Relaxed structures from a DFT study of Li on Cd's site at the intrinsic stacking fault on (111) in CdTe (F-43m)

They can include metastable forms and reference structures, such as a clean host or a free molecule. Learned potentials proposed many of the starting structures, and made any amorphous part.

A guest at one site (Cd59LiTe60, charge -1), relaxed in r2SCAN:
120
Lattice="13.9106 -8.0313 0 0 16.0625 0 0 0 18.9464" pbc="T T T"
Te 6.953 -4.014 2.829
Te 11.594 -4.017 2.829
Te 4.636 0.003 2.833
Te 9.274 -0.001 2.834
Te 2.32 4.014 2.834
Te 6.952 4.014 2.833
Te 11.589 4.015 2.828
Te 0 8.029 2.829
Te 4.635 8.033 2.835
Te 9.271 8.029 2.828
Te 13.909 8.03 2.835
Te 2.318 12.05 2.829
Cd 9.273 -5.355 3.778
Cd 2.321 -1.336 3.789
Cd 6.952 -1.336 3.789
Cd 11.593 -1.34 3.785
Cd 0.003 2.678 3.789
Cd 4.636 2.678 3.809
Cd 9.269 2.678 3.787
Cd 2.318 6.689 3.79
Cd 6.953 6.689 3.789
Cd 11.59 6.692 3.785
Cd -0.001 10.709 3.777
Cd 4.636 10.71 3.786
Te 9.272 -5.355 6.617
Te 2.319 -1.332 6.623
Te 6.953 -1.331 6.623
Te 11.593 -1.341 6.623
Te 0.006 2.676 6.623
Te 4.636 2.677 6.632
Te 9.266 2.675 6.621
Te 2.322 6.688 6.624
Te 6.948 6.688 6.623
Te 11.588 6.691 6.622
Te -0.001 10.708 6.616
Te 4.636 10.712 6.623
Cd 11.596 -6.689 7.575
Cd 4.636 -2.671 7.588
Cd 9.267 -2.675 7.575
Cd 2.318 1.339 7.638
Cd 6.955 1.339 7.637
Cd 11.586 1.342 7.574
Cd 0.003 5.352 7.589
Cd 4.635 5.353 7.637
Cd 9.268 5.352 7.587
Cd 2.317 9.364 7.575
Cd 6.954 9.364 7.575
Cd 0.004 13.388 7.574
Te 11.59 -6.692 10.417
Te 4.636 -2.661 10.426
Te 9.273 -2.678 10.416
Te 11.592 1.339 10.416
Te 2.387 1.379 10.44
Te 6.884 1.379 10.44
Te 0.013 5.346 10.427
Te 4.636 5.274 10.44
Te 9.26 5.347 10.425
Te 2.316 9.371 10.417
Te 6.955 9.37 10.417
Te 0 13.385 10.416
Cd 2.307 -1.275 11.333
Cd 6.967 -1.275 11.332
Cd 0.047 2.635 11.333
Cd 9.224 2.635 11.331
Cd 2.378 6.672 11.333
Cd 6.895 6.671 11.333
Cd 9.272 -5.354 11.363
Cd 11.603 -1.345 11.351
Li 4.634 2.679 11.364
Cd 11.581 6.686 11.351
Cd -0.001 10.709 11.362
Cd 4.636 10.721 11.352
Te 4.637 2.678 14.128
Te 9.273 -5.354 14.212
Te 2.315 -1.323 14.197
Te 6.958 -1.323 14.196
Te 11.594 -1.34 14.204
Te 0.012 2.667 14.197
Te 9.262 2.668 14.195
Te 2.332 6.688 14.197
Te 6.94 6.688 14.196
Te 11.589 6.692 14.203
Te 0 10.709 14.211
Te 4.637 10.712 14.204
Cd 11.605 -6.688 15.141
Cd 4.637 -2.661 15.126
Cd 9.263 -2.668 15.141
Cd 11.579 1.343 15.14
Cd 2.376 1.372 15.14
Cd 6.899 1.372 15.14
Cd 0.012 5.347 15.126
Cd 4.635 5.289 15.141
Cd 9.26 5.347 15.125
Cd 2.321 9.357 15.141
Cd 6.952 9.356 15.141
Cd 0.009 13.395 15.14
Te 4.637 -2.671 17.98
Te 9.276 -2.677 17.989
Te 2.316 1.337 17.993
Te 6.958 1.337 17.992
Te 11.593 1.336 17.988
Te 0.005 5.351 17.98
Te 4.636 5.358 17.993
Te 9.269 5.351 17.978
Te 13.908 5.355 17.989
Te 2.319 9.373 17.99
Te 6.953 9.372 17.989
Te 11.591 9.368 17.989
Cd 6.952 -4.011 18.932
Cd 11.598 -4.015 18.933
Cd 0.001 0.001 18.939
Cd 4.637 0.007 18.939
Cd 9.272 0.001 18.939
Cd 2.324 4.013 18.94
Cd 6.95 4.013 18.938
Cd 11.587 4.016 18.931
Cd 0.002 8.026 18.932
Cd 4.636 8.03 18.94
Cd 9.271 8.026 18.932
Cd 2.322 12.052 18.932

A guest at one site (Cd59LiTe60, charge -1), relaxed in r2SCAN:
120
Lattice="13.9106 -8.0313 0 0 16.0625 0 0 0 18.9464" pbc="T T T"
Cd 6.954 -4.014 0.002
Cd 0.003 0.002 0.013
Cd 4.633 0.002 0.013
Cd 9.271 0.001 0.001
Cd 2.318 4.012 0.014
Cd 11.593 4.018 0.002
Cd 0 8.029 0.001
Cd 4.635 8.029 0.001
Cd 9.276 8.032 0.001
Te 6.951 -4.011 2.839
Te 11.593 -4.017 2.83
Te 0.012 0.007 2.842
Te 4.624 0.007 2.842
Te 9.267 0.002 2.838
Te 2.318 4.002 2.842
Te 6.954 4.015 2.83
Te 11.596 4.02 2.838
Te 0.001 8.025 2.837
Te 4.634 8.025 2.838
Te 9.279 8.033 2.838
Te 2.318 12.048 2.83
Cd 9.274 -5.348 3.785
Cd 13.901 -5.349 3.846
Cd 6.937 -1.328 3.796
Cd 11.585 -1.342 3.785
Cd 4.646 2.682 3.846
Cd 9.273 2.684 3.785
Cd 2.317 6.673 3.795
Cd 6.96 6.689 3.785
Cd 11.609 6.703 3.796
Cd 0.006 10.705 3.785
Cd 4.631 10.705 3.785
Cd 2.318 14.713 3.848
Te 9.274 -5.354 6.623
Te 2.319 -1.255 6.645
Te 6.942 -1.33 6.631
Te 11.592 -1.339 6.622
Te 0.07 2.636 6.644
Te 4.564 2.636 6.645
Te 9.272 2.677 6.622
Te 2.318 6.678 6.63
Te 6.955 6.693 6.622
Te 11.605 6.701 6.631
Te -0.001 10.709 6.622
Te 4.636 10.709 6.622
Cd 11.642 -6.652 7.538
Cd 13.901 -2.741 7.537
Cd 6.903 1.38 7.537
Cd 4.647 5.29 7.536
Cd 0.061 13.409 7.537
Cd 4.577 13.409 7.538
Cd 9.263 -2.67 7.557
Li 2.316 1.34 7.571
Cd 11.591 1.339 7.564
Cd 9.285 5.361 7.557
Cd 2.317 9.357 7.557
Cd 6.955 9.371 7.564
Te 2.319 1.339 10.332
Te 11.603 -6.682 10.402
Te 9.27 -2.676 10.41
Te 13.906 -2.692 10.401
Te 6.944 1.349 10.402
Te 11.592 1.339 10.414
Te 4.639 5.34 10.401
Te 9.275 5.356 10.409
Te 2.318 9.368 10.409
Te 6.955 9.37 10.414
Te 0.014 13.39 10.401
Te 4.621 13.391 10.402
Cd 2.317 -1.272 11.349
Cd 6.941 -1.331 11.334
Cd 0.057 2.644 11.35
Cd 4.58 2.645 11.349
Cd 2.317 6.678 11.333
Cd 11.605 6.7 11.333
Cd 9.285 -5.359 11.351
Cd 11.601 -1.346 11.35
Cd 9.262 2.673 11.351
Cd 6.944 6.685 11.35
Cd 0.002 10.721 11.351
Cd 4.635 10.721 11.351
Te 9.274 -5.354 14.204
Te 2.318 -1.339 14.206
Te 6.953 -1.337 14.192
Te 11.592 -1.339 14.204
Te -0.001 2.678 14.207
Te 4.636 2.678 14.206
Te 9.273 2.678 14.204
Te 2.318 6.691 14.192
Te 6.954 6.693 14.204
Te 11.594 6.694 14.192
Te 0 10.709 14.204
Te 4.637 10.71 14.204
Cd 9.268 -2.674 15.147
Cd 6.951 1.338 15.15
Cd 9.278 5.358 15.147
Cd 2.318 9.365 15.146
Cd 11.596 -6.694 15.151
Cd 4.636 -2.672 15.151
Cd 2.318 1.338 15.152
Cd 11.592 1.339 15.151
Cd 0.002 5.352 15.15
Cd 4.633 5.352 15.15
Cd 6.955 9.37 15.152
Cd 0 13.39 15.151
Te 11.594 -6.695 17.993
Te 4.638 -2.675 17.993
Te 9.272 -2.676 17.99
Te 2.318 1.339 17.995
Te 6.953 1.337 17.992
Te 11.592 1.339 17.995
Te 0.002 5.353 17.993
Te 4.633 5.354 17.992
Te 9.275 5.355 17.99
Te 13.909 5.357 17.993
Te 2.318 9.368 17.99
Te 6.955 9.37 17.995
Cd 11.592 -4.016 18.943
Cd 6.954 4.016 18.942
Cd 2.318 12.047 18.942

A guest at one site (Cd59LiTe60, charge -1), relaxed in r2SCAN:
120
Lattice="13.9106 -8.0313 0 0 16.0625 0 0 0 18.9464" pbc="T T T"
Te 6.956 -4.015 2.828
Te 11.595 -4.018 2.824
Te 4.637 -0.001 2.826
Te 9.273 -0.001 2.827
Te 2.317 4.018 2.825
Te 6.95 4.014 2.824
Te 11.589 4.016 2.827
Te -0.001 8.033 2.827
Te 4.634 8.033 2.827
Te 9.272 8.03 2.827
Te 13.908 8.03 2.825
Te 2.317 12.052 2.824
Cd 9.276 -5.354 3.772
Cd 2.317 -1.331 3.776
Cd 6.95 -1.336 3.775
Cd 11.592 -1.341 3.772
Cd 0.005 2.673 3.776
Cd 4.629 2.674 3.776
Cd 9.269 2.678 3.772
Cd 2.317 6.689 3.775
Cd 6.952 6.69 3.772
Cd 11.594 6.695 3.775
Cd 0 10.712 3.772
Cd 4.633 10.711 3.772
Te 9.275 -5.354 6.616
Te 2.317 -1.335 6.618
Te 6.955 -1.339 6.618
Te 11.592 -1.34 6.616
Te 0.002 2.676 6.618
Te 4.632 2.676 6.618
Te 9.27 2.677 6.616
Te 2.317 6.694 6.618
Te 6.952 6.692 6.616
Te 11.59 6.693 6.618
Te -0.001 10.711 6.616
Te 4.635 10.711 6.616
Cd 11.595 -6.692 7.579
Cd 4.633 -2.674 7.579
Cd 9.272 -2.677 7.576
Cd 2.317 1.339 7.598
Cd 6.95 1.339 7.579
Cd 11.591 1.339 7.571
Cd 0 5.351 7.579
Cd 4.634 5.351 7.578
Cd 9.272 5.355 7.575
Cd 2.317 9.37 7.576
Cd 6.954 9.37 7.571
Cd 0.001 13.389 7.579
Te 11.597 -6.69 10.418
Te 4.63 -2.672 10.418
Te 9.271 -2.676 10.418
Te 2.317 1.339 10.426
Te 6.947 1.341 10.417
Te 11.591 1.339 10.414
Te 0 5.347 10.418
Te 4.634 5.347 10.417
Te 9.273 5.355 10.417
Te 2.317 9.369 10.418
Te 6.954 9.37 10.414
Te 0.004 13.391 10.418
Cd 9.277 -5.358 11.372
Cd 2.317 -1.337 11.434
Cd 6.95 -1.336 11.382
Cd 11.596 -1.341 11.372
Cd -0.001 2.677 11.434
Cd 4.635 2.677 11.433
Cd 9.267 2.674 11.372
Cd 13.908 2.684 11.372
Cd 2.317 6.689 11.381
Cd 6.948 6.69 11.372
Cd 11.594 6.695 11.381
Cd 4.636 10.715 11.372
Te 9.272 -5.354 14.213
Te 2.317 -1.258 14.237
Te 6.941 -1.331 14.22
Te 11.591 -1.338 14.213
Te 0.068 2.637 14.237
Te 4.566 2.637 14.236
Te 9.272 2.677 14.213
Te 13.909 2.677 14.213
Te 2.317 6.678 14.219
Te 6.954 6.693 14.213
Te 11.604 6.701 14.219
Te 4.635 10.708 14.213
Cd 11.64 -6.652 15.124
Cd 9.26 -2.67 15.144
Cd 13.898 -2.739 15.124
Li 2.317 1.339 15.146
Cd 6.905 1.379 15.124
Cd 4.646 5.292 15.123
Cd 9.285 5.362 15.143
Cd 2.317 9.356 15.144
Cd 0.058 13.407 15.124
Cd 4.576 13.408 15.124
Cd 11.59 1.339 15.152
Cd 6.954 9.37 15.152
Te 2.318 1.339 17.901
Te 11.602 -6.7 17.983
Te 4.636 -2.664 17.983
Te 9.277 -2.679 17.992
Te 6.943 1.331 17.983
Te 11.591 1.339 17.996
Te 0.01 5.348 17.983
Te 4.623 5.349 17.983
Te 9.268 5.352 17.991
Te 13.908 5.368 17.983
Te 2.317 9.375 17.991
Te 6.954 9.37 17.996
Cd 6.944 -4.006 18.925
Cd 11.605 -4.024 18.92
Cd 0.059 0.035 18.919
Cd 4.577 0.034 18.919
Cd 9.26 0.004 18.925
Cd 2.317 3.948 18.919
Cd 6.939 4.008 18.919
Cd 11.6 4.025 18.925
Cd 0.002 8.018 18.925
Cd 4.633 8.019 18.925
Cd 9.285 8.035 18.925
Cd 2.317 12.064 18.92

A guest at one site (Cd59LiTe60, charge -1), relaxed in r2SCAN:
120
Lattice="13.9106 -8.0313 0 0 16.0625 0 0 0 18.9464" pbc="T T T"
Cd 11.592 -4.008 0.001
Cd 0.018 0.011 0.009
Cd 9.256 0.011 0.009
Cd 13.904 -0.003 0.001
Cd 11.594 4.022 0.002
Cd 4.636 8.011 0.01
Cd 9.28 8.028 0.001
Cd 2.324 12.044 0.001
Cd 6.951 12.043 0.001
Cd 4.637 -0.011 0.064
Cd 2.311 4.02 0.064
Cd 6.965 4.021 0.063
Te 6.954 -4.014 2.838
Te 11.593 -4.015 2.837
Te 0.014 0.007 2.844
Te 9.261 0.007 2.843
Te 11.59 4.016 2.838
Te 0 8.031 2.837
Te 4.638 8.016 2.844
Te 9.274 8.031 2.837
Te 2.319 12.047 2.837
Te 4.637 0.084 2.862
Te 2.389 3.975 2.862
Te 6.882 3.974 2.861
Cd 2.379 -1.316 3.748
Cd 6.896 -1.314 3.747
Cd 0.049 2.717 3.747
Cd 9.222 2.717 3.747
Cd 2.309 6.631 3.748
Cd 6.967 6.629 3.748
Cd 9.273 -5.353 3.774
Cd 11.581 -1.332 3.767
Li 4.634 2.679 3.774
Cd 11.605 6.7 3.767
Cd -0.001 10.709 3.773
Cd 4.637 10.693 3.767
Te 4.636 2.677 6.528
Te 9.274 -5.354 6.619
Te 2.317 -1.325 6.607
Te 6.955 -1.325 6.607
Te 11.595 -1.34 6.615
Te 0.011 2.67 6.607
Te 9.262 2.67 6.607
Te 2.33 6.687 6.607
Te 6.942 6.688 6.607
Te 11.587 6.691 6.615
Te 0 10.709 6.619
Te 4.636 10.714 6.615
Cd 4.636 -2.66 7.548
Cd 2.377 1.373 7.549
Cd 6.896 1.373 7.548
Cd 0.013 5.347 7.547
Cd 4.636 5.286 7.548
Cd 9.258 5.347 7.548
Cd 11.604 -6.688 7.553
Cd 9.263 -2.668 7.553
Cd 11.579 1.343 7.553
Cd 2.321 9.357 7.553
Cd 6.952 9.358 7.553
Cd 0.009 13.394 7.553
Te 11.593 -6.691 10.407
Te 4.636 -2.677 10.404
Te 9.272 -2.677 10.407
Te 2.318 1.339 10.407
Te 6.955 1.339 10.406
Te 11.591 1.34 10.407
Te 0 5.354 10.404
Te 4.636 5.354 10.406
Te 9.273 5.354 10.405
Te 2.318 9.369 10.407
Te 6.956 9.369 10.407
Te 0.001 13.386 10.407
Cd 9.273 -5.354 11.36
Cd 2.32 -1.334 11.36
Cd 6.953 -1.334 11.36
Cd 11.592 -1.339 11.357
Cd 0.004 2.677 11.36
Cd 4.636 2.678 11.359
Cd 9.269 2.677 11.36
Cd 2.32 6.689 11.359
Cd 6.952 6.689 11.36
Cd 11.591 6.693 11.357
Cd 0 10.708 11.36
Cd 4.636 10.709 11.357
Te 9.275 -5.354 14.208
Te 2.32 -1.336 14.207
Te 6.955 -1.336 14.206
Te 11.592 -1.338 14.205
Te 0.003 2.677 14.207
Te 4.638 2.677 14.207
Te 9.272 2.677 14.207
Te 2.321 6.691 14.206
Te 6.954 6.691 14.207
Te 11.594 6.693 14.205
Te 0.001 10.708 14.208
Te 4.638 10.707 14.205
Cd 11.596 -6.692 15.161
Cd 4.638 -2.677 15.16
Cd 9.272 -2.675 15.161
Cd 2.322 1.341 15.174
Cd 6.952 1.341 15.174
Cd 11.59 1.34 15.161
Cd 0 5.355 15.161
Cd 4.637 5.35 15.174
Cd 9.275 5.354 15.16
Cd 2.32 9.367 15.161
Cd 6.956 9.367 15.161
Cd 0.003 13.387 15.161
Te 11.598 -6.691 17.999
Te 4.637 -2.676 17.994
Te 9.269 -2.673 17.998
Te 2.331 1.346 18.004
Te 6.942 1.346 18.004
Te 11.586 1.341 17.998
Te 4.637 5.34 18.004
Te 0.002 5.353 17.994
Te 9.273 5.353 17.994
Te 2.32 9.364 17.999
Te 6.954 9.363 17.999
Te 0.005 13.39 17.999

A guest at one site (Cd59LiTe60, charge -1), relaxed in r2SCAN:
120
Lattice="13.9106 -8.0313 0 0 16.0625 0 0 0 18.9464" pbc="T T T"
Te 0 0 2.742
Te 6.958 -4.018 2.83
Te 11.603 -4.022 2.822
Te 4.625 -0.007 2.821
Te 9.273 0 2.834
Te 2.305 4.01 2.821
Te 6.95 4.013 2.829
Te 11.59 4.029 2.82
Te -0.001 8.037 2.829
Te 4.636 8.031 2.834
Te 9.284 8.024 2.821
Te 2.318 12.06 2.822
Cd 9.286 -5.363 3.758
Cd 13.909 -5.423 3.758
Cd 11.595 -1.351 3.762
Cd 2.259 -1.305 3.759
Cd 6.942 -1.334 3.762
Cd 4.621 2.669 3.757
Cd 9.282 2.686 3.762
Cd 13.909 2.694 3.758
Cd 2.314 6.68 3.762
Cd 6.967 6.697 3.762
Cd 11.649 6.726 3.757
Cd 4.626 10.717 3.763
Te 9.277 -5.357 6.61
Te 2.319 -1.34 6.613
Te 6.954 -1.34 6.612
Te 11.593 -1.338 6.612
Te -0.001 2.679 6.612
Te 4.632 2.675 6.609
Te 9.271 2.678 6.611
Te 2.316 6.694 6.612
Te 6.954 6.691 6.611
Te 11.589 6.691 6.611
Te -0.001 10.713 6.61
Te 4.637 10.709 6.612
Cd 11.598 -6.697 7.567
Cd 4.633 -2.675 7.567
Cd 9.274 -2.679 7.561
Cd 2.311 1.336 7.566
Cd 6.952 1.339 7.561
Cd 11.592 1.341 7.561
Cd -0.001 5.35 7.567
Cd 4.635 5.352 7.561
Cd 9.276 5.356 7.567
Cd 13.909 5.361 7.567
Cd 2.316 9.372 7.561
Cd 6.957 9.37 7.561
Te 11.592 -6.694 10.413
Te 4.633 -2.676 10.414
Te 9.271 -2.677 10.409
Te 13.909 -2.68 10.414
Te 2.316 1.338 10.413
Te 6.954 1.339 10.409
Te 11.591 1.338 10.409
Te 4.636 5.354 10.409
Te 9.274 5.355 10.414
Te 13.909 5.355 10.413
Te 2.317 9.369 10.409
Te 6.953 9.37 10.41
Cd 9.274 -5.355 11.37
Cd 2.315 -1.337 11.383
Cd 6.953 -1.338 11.37
Cd 11.591 -1.339 11.37
Cd -0.001 2.674 11.384
Cd 4.634 2.676 11.37
Cd 9.273 2.678 11.37
Cd 13.909 2.678 11.369
Cd 2.317 6.691 11.37
Cd 6.955 6.692 11.37
Cd 11.593 6.694 11.384
Cd 4.635 10.709 11.37
Te 9.274 -5.355 14.208
Te 2.304 -1.331 14.217
Te 6.949 -1.336 14.212
Te 11.592 -1.345 14.212
Te -0.001 2.662 14.218
Te 4.635 2.677 14.208
Te 9.278 2.681 14.212
Te 2.316 6.687 14.212
Te 6.96 6.695 14.212
Te 11.604 6.7 14.218
Te -0.001 10.71 14.208
Te 4.631 10.712 14.212
Cd 11.582 -6.687 15.225
Cd 4.618 -2.666 15.169
Cd 9.267 -2.68 15.162
Cd 2.327 1.344 15.226
Cd 6.955 1.346 15.162
Cd 11.597 1.334 15.163
Cd -0.001 5.334 15.168
Cd 4.642 5.351 15.162
Cd 9.29 5.364 15.169
Cd 2.312 9.367 15.162
Cd 6.954 9.377 15.162
Cd -0.001 13.375 15.225
Te 11.663 -6.734 18.024
Te 4.623 -2.67 18.004
Te 9.273 -2.677 17.999
Te 2.246 1.298 18.024
Te 6.953 1.339 17.999
Te 11.592 1.34 17.999
Te -0.001 5.339 18.004
Te 4.636 5.354 17.999
Te 9.285 5.361 18.004
Te 2.317 9.37 17.999
Te 6.955 9.37 17.999
Te 0 13.469 18.024
Cd 11.581 -4.078 18.91
Cd 6.942 -4.008 18.929
Li -0.001 0.002 18.936
Cd 4.586 0.039 18.91
Cd 9.272 0.001 18.936
Cd 13.909 -0.015 18.929
Cd 2.327 3.953 18.909
Cd 6.966 4.023 18.929
Cd 11.652 4.04 18.908
Cd 4.636 8.032 18.936
Cd 9.323 8.071 18.908
Cd 2.259 12.07 18.91
